Relaxed structures: amorphous Ge49Sb6Se27Te18

A learned potential made each cell by melting and quenching, and DFT then relaxed it at 0 K.

A cell of the glass, with its volume free (Ge49Sb6Se27Te18), relaxed in r2SCAN+rVV10:
100
Lattice="14.0876 0 0 0 14.0876 0 0 0 14.0876" pbc="T T T"
Ge 8.419 6.927 0.023
Ge 5.963 13.074 0.029
Ge 6.705 5.089 0.247
Sb 7.198 9.354 0.206
Ge 8.413 13.151 0.326
Ge 3.187 7.242 0.488
Ge 5.299 1.283 0.727
Ge 9.394 10.855 0.866
Se 4.897 11.546 1.484
Te 9.104 1.378 1.584
Ge 6.858 2.959 1.724
Ge 5.024 6.225 1.71
Ge 1.472 4.575 1.811
Sb 2.453 12.908 1.848
Te 0.834 1.417 1.965
Ge 11.774 6.538 2.066
Se 1.496 7.106 2.157
Se 9.351 6.727 2.304
Se 3.936 4.222 2.36
Se 12.903 11.935 2.435
Ge 0.468 10.114 2.588
Se 4.222 0.671 2.852
Se 12.239 4.417 3.177
Ge 9.931 10.945 3.263
Se 5.028 7.952 3.408
Ge 12.935 8.298 3.398
Ge 7.987 0.263 3.789
Ge 5.796 12.907 3.845
Se 7.728 10.269 4.047
Ge 13.879 13.542 4.03
Se 11.724 0.757 4.197
Ge 6.333 3.202 4.3
Ge 9.974 13.11 4.435
Ge 1.184 4.799 4.451
Ge 10.99 9.195 4.529
Ge 8.714 8.106 4.665
Se 7.236 5.321 5.005
Se 3.165 11.541 5.038
Ge 14.08 6.914 5.124
Ge 0.996 10.436 5.066
Sb 10.662 4.487 5.242
Se 8.247 2.093 5.311
Ge 2.136 1.251 5.402
Ge 5.322 6.636 5.352
Ge 4.328 2.686 5.878
Se 0.497 3.055 6.12
Te 3.291 5.197 6.209
Se 1.493 8.404 6.236
Ge 12.106 2.243 6.291
Te 13.586 12.098 6.612
Te 5.897 13.781 6.597
Te 12.031 6.493 6.894
Sb 11.42 10.265 6.911
Te 9.399 12.284 6.895
Se 5.585 8.221 7.125
Ge 3.716 12.556 7.136
Se 2.092 0.218 7.701
Ge 11.055 0.29 7.834
Te 5.605 2.728 8.281
Se 9.135 8.701 8.556
Te 8.219 5.075 8.736
Ge 7.145 7.481 8.825
Se 3.934 11.05 8.928
Se 9.387 1.811 8.976
Ge 1.619 10.172 8.996
Ge 12.46 5.527 9.365
Ge 3.617 1.361 9.621
Te 13.073 2.923 9.587
Te 2.361 7.66 9.718
Se 2.463 3.519 9.845
Ge 4.542 4.858 9.758
Te 12.574 13.436 9.891
Te 12.635 9.376 10.097
Ge 9.08 10.63 10.111
Ge 7.329 0.927 10.362
Ge 14.022 7.16 10.415
Ge 10.178 5.308 10.488
Ge 10.694 2.822 10.888
Se 6.05 7.972 10.908
Sb 0.525 11.192 11.384
Ge 10.513 9.262 11.726
Ge 7.152 10.008 11.657
Te 5.466 12.155 11.702
Ge 11.218 0.49 11.796
Te 8.993 13.243 11.851
Ge 5.722 4.062 12.136
Se 7.712 2.615 12.161
Ge 0.095 3.307 12.231
Ge 10.208 6.875 12.401
Ge 0.123 7.041 12.828
Te 3.883 2.301 12.913
Te 2.171 5.43 12.97
Te 2.078 13.27 13.079
Ge 0.187 1.036 13.55
Se 12.063 3.684 13.554
Se 3.2 9.368 13.588
Ge 12.147 6.072 13.724
Sb 0.604 9.547 13.73
Se 11.399 10.201 13.783
Se 12.149 14.017 13.871

A cell of the glass, with its volume free (Ge49Sb6Se27Te18), relaxed in r2SCAN+rVV10:
100
Lattice="14.0406 0 0 0 14.0406 0 0 0 14.0406" pbc="T T T"
Ge 5.318 6.402 0.005
Ge 13.539 9.325 0.32
Ge 9.93 10.271 0.512
Te 7.293 4.752 0.601
Te 11.972 13.403 0.647
Te 1.129 2.664 0.835
Ge 3.074 5.361 0.79
Ge 6.673 13.503 0.875
Te 6.074 8.735 0.964
Ge 13.832 7.12 1.406
Ge 3.145 10.092 1.427
Sb 9.359 7.887 1.525
Se 11.412 3.983 1.595
Ge 12.083 10.942 1.636
Se 8.6 1.391 1.804
Ge 0.895 13.823 1.849
Se 8.51 11.596 2.152
Te 2.275 7.596 2.368
Ge 9.972 13.516 2.362
Se 1.193 11.341 2.602
Se 3.525 0.024 2.738
Ge 13.345 2.681 2.835
Te 11.835 7.733 3.035
Se 4.76 3.7 3.068
Se 0.507 4.661 3.796
Ge 10.664 4.716 3.869
Ge 7.788 8.35 3.91
Ge 7.963 2.136 4.041
Te 4.748 10.537 4.032
Ge 11.671 11.087 4.168
Ge 4.277 1.703 4.352
Ge 6.741 4.256 4.368
Ge 8.575 6.016 4.425
Ge 2.663 12.296 4.475
Se 11.003 13.402 4.489
Se 10.102 2.547 4.927
Ge 9.717 9.671 5.006
Te 6.441 0.355 5.122
Ge 12.74 4.865 5.277
Ge 13.916 11.366 5.419
Te 0.394 1.007 5.527
Se 3.401 6.686 5.494
Se 0.452 8.846 5.803
Ge 4.306 8.819 5.959
Se 8.604 11.423 6.335
Ge 2.711 1.934 6.351
Ge 12.866 7.083 6.378
Se 6.071 3.978 6.656
Ge 10.677 8.105 6.695
Sb 12.613 2.67 6.946
Te 6.64 7.974 6.905
Te 9.428 5.827 6.98
Se 3.284 10.382 7.542
Te 3.824 13.872 7.498
Ge 4.483 5.774 7.588
Se 13.147 12.316 7.699
Ge 1.248 9.303 8.108
Ge 2.723 3.731 8.237
Sb 6.934 10.518 8.205
Ge 9.892 12.958 8.457
Ge 5.072 2.131 8.562
Ge 13.625 6.247 8.59
Ge 0.2 3.878 8.671
Se 7.482 13.467 8.664
Te 9.522 2.604 8.925
Ge 11.246 8.913 8.928
Ge 1.264 13.786 8.864
Ge 13.268 10.4 9.115
Te 1.837 7.235 9.439
Sb 9.334 10.614 9.88
Ge 7.135 1.473 9.977
Se 11.856 6.867 10.094
Se 2.357 12.018 10.257
Ge 10.536 0.528 10.487
Te 2.84 2.098 10.488
Se 5.247 4.882 10.534
Se 12.975 0.813 10.633
Te 4.891 9.032 10.751
Ge 13.238 3.198 10.852
Sb 10.641 4.141 11.128
Sb 12.542 11.527 11.438
Te 8.466 7.353 11.463
Ge 5.948 6.821 11.705
Ge 5.87 13.775 11.736
Ge 7.406 2.899 12.221
Ge 1.045 11.826 12.226
Ge 3.794 3.884 12.31
Se 1.869 5.722 12.538
Ge 8.502 10.791 12.505
Se 11.954 9.215 12.556
Te 10.043 1.931 12.795
Ge 6.099 10.155 12.774
Se 8.161 13.181 12.787
Ge 0.022 4.153 13.045
Se 1.598 9.702 13.203
Se 4.784 12.023 13.396
Se 5.701 1.531 13.473
Ge 9.479 5.967 13.54
Se 1.517 13.756 13.453
Ge 12.296 5.707 14.021

A cell of the glass, with its volume free (Ge49Sb6Se27Te18), relaxed in r2SCAN+rVV10:
100
Lattice="14.0264 0 0 0 14.0264 0 0 0 14.0264" pbc="T T T"
Te 2.162 12.512 0.038
Se 6.228 0.5 0.109
Se 12.822 9.987 0.304
Se 7.167 10.712 0.257
Sb 9.79 11.014 0.43
Ge 4.445 2.008 0.726
Te 7.72 6.522 0.701
Sb 9.232 3.108 1.13
Ge 0.208 5.508 1.303
Te 11.735 6.617 1.506
Ge 11.054 1.02 1.622
Sb 13.359 2.737 1.708
Ge 2.88 5.891 2.128
Ge 4.68 9.463 2.162
Ge 13.947 10.936 2.219
Ge 10.032 8.931 2.321
Ge 9.681 12.98 2.31
Se 0.995 0.881 2.375
Ge 13.137 13.382 2.418
Ge 2.096 9.665 2.665
Se 5.22 12.827 2.767
Ge 10.835 4.649 2.976
Ge 4.26 1.75 3.23
Se 2.573 3.737 3.342
Te 6.699 3.03 3.425
Te 5.078 7.006 3.373
Ge 7.527 13.04 3.532
Te 0.938 7.381 3.595
Se 8.097 9.044 3.87
Te 12.122 9.837 3.957
Se 12.621 3.487 4.117
Ge 10.97 12.206 4.383
Se 2.176 11.031 4.74
Se 12.804 13.604 4.838
Ge 7.352 1.022 4.905
Te 9.323 5.627 4.903
Ge 4.189 12.27 4.893
Ge 7.818 11.098 4.998
Ge 1.185 4.684 5.239
Ge 3.257 7.73 5.351
Se 9.539 1.409 5.706
Te 3.297 0.387 6.12
Ge 5.804 11.136 6.37
Se 9.761 11.499 6.367
Se 3.394 5.445 6.517
Ge 5.777 0.701 6.779
Se 12.967 5.97 6.841
Sb 10.786 7.393 6.756
Ge 4.984 8.874 6.888
Se 0.676 2.544 6.96
Se 6.789 4.349 7.011
Ge 9.368 3.649 7.063
Se 1.292 8.924 7.295
Se 7.208 7.891 7.353
Ge 13.606 10.78 7.41
Ge 12.269 2.748 7.56
Se 6.314 12.774 8.075
Ge 9.354 13.837 8.05
Te 12.149 0.05 8.321
Ge 6.242 2.47 8.381
Ge 0.324 7.132 8.506
Ge 2.423 5.84 8.691
Te 1.469 12.288 8.817
Ge 7.117 5.989 8.988
Te 9.922 5.971 9.082
Se 12.009 9.512 9.051
Ge 4.189 9.151 9.191
Ge 8.172 9.453 9.181
Ge 0.891 2.145 9.432
Te 8.488 2.022 9.666
Se 12.921 3.598 9.902
Ge 2.578 3.843 10.071
Se 4.036 6.932 10.104
Se 6.06 10.202 10.258
Ge 4.853 2.927 10.35
Ge 2.547 10.528 10.446
Ge 13.969 13.963 10.379
Te 9.237 12.105 10.521
Ge 13.05 7.745 10.575
Te 4.031 0.434 10.821
Ge 11.017 2.289 11.129
Ge 8.397 7.801 11.135
Ge 11.3 10.602 11.201
Se 0.863 9.251 11.62
Ge 6.445 3.708 12.164
Ge 8.223 5.539 12.326
Se 10.343 8.609 12.336
Ge 13.589 11.38 12.418
Ge 2.212 4.319 12.467
Sb 4.225 11.37 12.466
Se 0.948 2.256 12.844
Te 10.638 4.417 12.891
Se 0.514 5.926 12.919
Ge 9.237 13.397 12.892
Ge 7.895 1.773 13.017
Te 11.759 0.32 13.123
Ge 2.888 0.899 13.181
Ge 6.904 8.602 13.167
Te 4.177 8.62 13.583
Sb 4.546 4.569 13.894

A cell of the glass, with its volume free (Ge49Sb6Se27Te18), relaxed in r2SCAN+rVV10:
100
Lattice="14.0913 0 0 0 14.0913 0 0 0 14.0913" pbc="T T T"
Ge 7.068 4.296 0.162
Ge 1.845 10.252 0.161
Ge 2.955 13.576 0.197
Se 13.711 5.139 0.369
Ge 5.238 10.174 0.547
Ge 9.055 13.432 0.453
Te 13.532 12.669 0.563
Se 11.993 2.3 0.791
Se 9.426 4.897 0.807
Ge 8.701 9.248 1.016
Ge 3.441 4.621 1.119
Ge 11.384 0.055 1.239
Ge 13.174 7.23 1.261
Ge 12.095 10.644 1.54
Ge 1.695 2.889 1.678
Se 4.088 11.93 1.707
Ge 6.378 13.829 1.892
Se 8.454 1.427 2.014
Ge 5.568 3.923 2.146
Se 1.08 8.353 2.064
Se 9.838 11.345 2.142
Ge 2.897 6.734 2.322
Ge 13.422 2.854 2.646
Te 6.45 9.411 2.78
Se 2.704 1.165 2.974
Ge 5.092 1.637 2.999
Ge 8.661 5.677 3.09
Ge 12.084 6.902 3.46
Se 9.867 7.73 3.629
Se 1.105 11.822 3.604
Ge 4.865 7.496 3.733
Ge 11.412 14.027 3.744
Ge 13.25 10.525 3.752
Ge 12.358 4.563 4.106
Se 2.006 5.257 4.082
Ge 6.285 5.391 4.083
Te 7.259 12.598 4.096
Se 13.365 1.177 4.359
Sb 8.92 0.776 4.512
Te 9.908 3.955 4.703
Ge 13.452 8.353 4.928
Ge 11.891 12.033 5.12
Se 3.406 9.15 5.221
Se 5.623 1.774 5.38
Ge 4.813 4.027 5.727
Ge 0.939 6.604 5.744
Se 9.789 11.114 5.848
Ge 1.571 11.243 5.931
Ge 13.319 4.896 6.35
Se 6.778 7.842 6.446
Sb 3.499 13.088 6.362
Sb 5.267 10.718 6.616
Te 13.478 12.612 7.1
Ge 2.711 7.564 7.183
Se 12.649 8.558 7.219
Se 0.193 2.905 7.297
Ge 10.333 7.665 7.562
Ge 12.064 1.487 7.699
Ge 5.102 6.93 7.81
Ge 3.285 3.582 7.853
Ge 11.508 5.455 7.93
Te 5.933 4.482 8.243
Ge 9.758 11.633 8.153
Se 10.324 3.39 8.491
Se 9.429 14.029 8.475
Ge 7.848 8.36 8.83
Te 1.866 9.351 8.909
Se 7.649 10.871 8.942
Sb 2.376 13.378 8.97
Se 2.315 5.417 9.145
Ge 4.317 10.161 9.129
Te 6.088 1.017 9.227
Sb 11.987 10.682 9.334
Ge 3.564 1.659 9.476
Ge 0.473 3.83 9.708
Se 12.83 5.631 9.954
Se 5.375 8.06 9.964
Te 10.607 8.347 10.234
Te 12.852 1.055 10.31
Ge 4.211 12.236 10.553
Ge 10.438 0.118 10.659
Ge 11.022 3.832 10.949
Te 8.675 5.434 11.031
Ge 6.448 13.33 11.242
Ge 7.073 3.342 11.775
Te 10.612 11.836 11.796
Ge 13.483 12.13 11.874
Ge 3.39 2.217 11.962
Ge 0.83 4.582 12.328
Te 0.017 9.395 12.263
Se 2.47 12.108 12.277
Te 9.197 1.638 12.407
Te 3.625 4.858 12.586
Te 7.238 10.48 13.075
Te 5.236 0.791 13.295
Te 1.039 1.949 13.261
Ge 8.835 6.923 13.407
Se 3.693 8.748 13.575
Sb 11.785 8.787 13.708
Se 6.473 6.629 13.992

A cell of the glass, with its volume free (Ge49Sb6Se27Te18), relaxed in r2SCAN+rVV10:
100
Lattice="14.1845 0 0 0 14.1845 0 0 0 14.1845" pbc="T T T"
Se 12.856 12.369 0.035
Ge 8.136 2.477 0.133
Ge 1.221 1.351 0.239
Ge 10.474 12.662 0.442
Se 3.754 0.894 0.618
Ge 10.12 1.045 0.756
Se 12.139 2.508 0.752
Ge 4.482 3.144 1.415
Se 13.176 8.408 1.501
Se 0.841 3.714 1.665
Te 6.695 7.715 1.914
Te 1.884 11.13 2.021
Ge 6.872 3.338 2.05
Se 10.306 5.27 2.113
Ge 10.781 8.418 2.061
Se 6.987 13.745 2.141
Ge 13.795 12.411 2.208
Ge 10.552 10.926 2.441
Se 2.844 7.438 2.946
Se 14.158 0.412 2.961
Ge 2.911 4.081 3.141
Ge 7.74 5.504 3.097
Se 10.054 1.149 3.193
Ge 11.585 3.278 3.167
Ge 7.587 1.415 3.435
Ge 2.992 13.624 3.573
Sb 5.489 12.204 3.717
Ge 5.033 7.636 3.872
Se 12.472 11.369 3.868
Se 8.877 10.982 4.159
Te 4.027 1.854 4.57
Ge 9.692 7.168 4.703
Sb 1.926 9.214 4.733
Te 5.419 5.244 5.001
Ge 12.651 0.315 5.158
Sb 13.587 6.531 5.256
Te 0.15 2.527 5.364
Te 4.592 9.642 5.529
Se 9.238 4.544 5.635
Se 7.662 1.005 5.77
Ge 2.702 4.925 5.932
Ge 9.892 12.318 5.888
Te 2.296 12.479 6.024
Se 8.015 8.385 6.086
Ge 6.091 13.39 6.06
Se 11.572 7.793 6.254
Ge 13.275 4.402 6.824
Te 1.548 7.408 6.936
Ge 14.035 13.04 6.902
Ge 2.621 1.619 6.978
Ge 7.07 4.413 7.135
Ge 10.9 3.963 7.272
Te 7.732 11.724 7.486
Te 10.975 1.329 7.625
Se 13.689 10.733 7.61
Ge 7.404 6.843 7.792
Ge 4.574 0.018 7.901
Se 3.522 3.862 7.931
Sb 11.118 10.619 8.077
Se 5.309 7.876 8.498
Se 0.482 0.052 8.984
Se 5.945 1.703 9.113
Sb 0.28 3.972 9.177
Ge 13.02 1.734 9.254
Te 4.548 12.031 9.41
Ge 10.395 4.801 9.51
Te 13.292 7.606 9.612
Ge 9.115 6.904 9.657
Ge 8.611 12.947 9.689
Ge 10.916 8.61 9.958
Sb 11.248 12.796 9.968
Ge 7.86 1.051 10.312
Se 6.465 4.669 10.353
Ge 5.157 6.675 10.501
Ge 12.602 5.272 10.571
Ge 9.608 2.844 10.798
Se 2.895 6.158 10.993
Ge 3.838 3.454 11.436
Te 7.836 11.146 11.416
Te 11.811 1.658 11.625
Ge 7.972 6.113 11.724
Ge 3.882 13.032 11.697
Te 1.275 13.122 12.234
Se 1.429 2.89 12.316
Te 1.216 8.961 12.322
Ge 11.115 9.332 12.322
Ge 10.282 11.649 12.281
Se 6.24 7.671 12.38
Ge 4.61 1.127 12.464
Ge 9.064 4.144 12.821
Te 7.185 0.451 12.875
Ge 13.045 5.746 12.97
Se 4.434 11.199 13.173
Ge 13.091 8.222 13.325
Ge 3.146 6.561 13.506
Se 4.803 4.463 13.571
Ge 2.089 11.061 13.618
Ge 1.138 4.906 13.719
Te 9.435 8.164 13.907
Ge 11.127 4.638 14.094

A cell of the glass, with its volume free (Ge49Sb6Se27Te18), relaxed in r2SCAN+rVV10:
100
Lattice="14.1845 0 0 0 14.1845 0 0 0 14.1845" pbc="T T T"
Ge 0.282 6.98 0.219
Ge 7.254 1.611 0.367
Te 9.678 7.528 0.516
Sb 12.653 5.047 0.611
Sb 0.724 3.339 1.069
Se 7.286 3.902 1.1
Ge 5.392 0.144 1.226
Te 6.571 10.853 1.331
Se 9.197 0.643 1.535
Se 6.216 7.039 1.639
Ge 4.805 4.297 1.921
Se 3.801 1.78 1.987
Se 1.7 7.187 2.13
Te 11.48 11.332 2.054
Sb 1.561 12.26 2.321
Ge 11.196 8.523 2.448
Sb 13.224 1.394 2.475
Sb 4.702 8.981 2.506
Ge 5.882 12.786 3.198
Ge 12.308 5.358 3.292
Ge 13.737 10.852 3.322
Ge 8.237 13.65 3.476
Te 9.649 5.056 3.612
Ge 0.264 8.471 3.557
Ge 1.061 0.229 3.856
Te 9.071 8.832 4.107
Se 3.145 11.287 4.194
Ge 3.279 1.169 4.312
Ge 10.187 12.264 4.302
Ge 12.82 3.202 4.371
Se 2.823 3.502 4.829
Se 6.779 3.055 4.907
Ge 13.094 6.97 5.028
Ge 5.745 8.75 5.007
Se 11.624 14.038 5.033
Ge 8.502 1.358 5.146
Ge 1.976 9.353 5.067
Ge 10.445 2.996 5.272
Ge 5.19 0.015 5.675
Ge 10.798 10.232 5.735
Se 6.631 10.869 5.701
Ge 13.193 11.12 5.729
Ge 0.661 3.49 5.815
Ge 9.281 6.239 5.982
Se 3.67 8.068 6.063
Se 0.857 13.819 6.276
Ge 6.957 7.06 6.507
Ge 11.183 7.827 6.474
Te 0.541 5.858 6.789
Se 0.636 9.849 6.958
Sb 4.602 11.888 7.135
Ge 12.565 13.115 7.159
Ge 6.372 3.197 7.286
Se 9.959 4.217 7.335
Te 8.466 0.308 7.556
Se 4.499 1.59 7.569
Ge 0.463 1.734 7.555
Te 5.115 5.462 7.567
Se 12.301 2.037 7.886
Te 10.121 11.286 8.054
Se 7.571 8.367 8.43
Ge 8.27 2.692 8.847
Ge 6.66 12.319 8.925
Te 12.424 7.628 9.024
Ge 5.232 0.143 9.445
Ge 11.84 10.125 9.672
Te 2.896 13.159 9.725
Ge 1.111 0.924 9.908
Ge 6.282 7.029 10.05
Te 0.078 10.955 10.113
Te 3.922 8.729 10.235
Ge 12.485 2.347 10.404
Se 11.35 13.778 10.714
Te 5.822 2.287 10.862
Ge 13.721 13.368 10.925
Ge 5.736 10.617 11.019
Se 13.373 4.73 11.136
Ge 11.611 6.298 11.218
Ge 10.052 2.718 11.306
Te 9.225 5.267 11.377
Se 2.038 2.357 11.532
Te 10.518 10.299 11.889
Se 8.02 13.3 12.132
Ge 7.949 1.5 12.172
Te 7.356 8.79 12.171
Se 1.598 6.64 12.433
Ge 14.091 2.292 12.81
Ge 3.507 8.026 12.762
Ge 6.253 4.605 12.981
Ge 11.493 8.15 12.966
Ge 11.338 14.063 13.143
Ge 4.867 11.331 13.344
Ge 5.743 7.056 13.462
Se 4.107 13.581 13.532
Se 11.005 2.261 13.587
Te 13.965 13.62 13.581
Se 3.98 4.203 13.804
Se 2.874 10.061 13.877
Se 13.418 9.099 14.038
Ge 9.41 12.72 14.138
